Relaxed structures: Fm-3m Pt(100) on I41/amd YSi2(001)

2 cells of Pt(100) on 1 of YSi2(001), with [010] along [010]; the film is strained by +0.4% and +0.4% in the plane and −0.6% along its normal. The learned potential PET-MAD placed the film on the substrate, for up to three pairs of terminations. DFT then relaxed up to 6 Å on each side of the interface, with the rest of the substrate held and the rest of the film rigid, and the same atoms of each slab alone.

The interface (Pt12Si8Y4), relaxed in r2SCAN+rVV10:
24
Lattice="3.9527 0 0 0 3.9527 0 0 0 38.4" pbc="T T F"
Si 1.979 3.947 7.188
Y 0.004 1.974 8.284
Si 1.98 3.949 9.475
Si 1.98 1.973 10.725
Y 0 3.951 11.916
Si 1.976 1.976 13.033
Si 0 1.976 14.285
Y 1.977 0 15.495
Si 0.001 1.976 16.675
Si 0.001 3.952 17.973
Y 1.977 1.975 19.07
Si 0.001 3.951 20.295
Pt 0.001 1.975 21.575
Pt 1.978 3.951 21.556
Pt 0.001 3.951 23.631
Pt 1.978 1.975 23.656
Pt 0.002 1.975 25.59
Pt 1.978 3.951 25.595
Pt 1.978 1.975 27.5
Pt 0.002 3.951 27.5
Pt 0.002 1.974 29.447
Pt 1.979 3.95 29.447
Pt 1.978 1.974 31.345
Pt 0.002 3.951 31.345

The strained slab of Fm-3m Pt(100) alone (Pt12), relaxed in r2SCAN+rVV10:
12
Lattice="3.9527 0 0 0 3.9527 0 0 0 23.04" pbc="T T F"
Pt 1.981 0 6.75
Pt 0.005 1.976 6.75
Pt 0.005 0 8.629
Pt 1.981 1.976 8.629
Pt 1.981 0 10.554
Pt 0.004 1.976 10.554
Pt 0.004 0 12.492
Pt 1.98 1.976 12.492
Pt 0.005 1.976 14.438
Pt 1.981 3.952 14.438
Pt 0.004 0 16.337
Pt 1.981 1.976 16.337
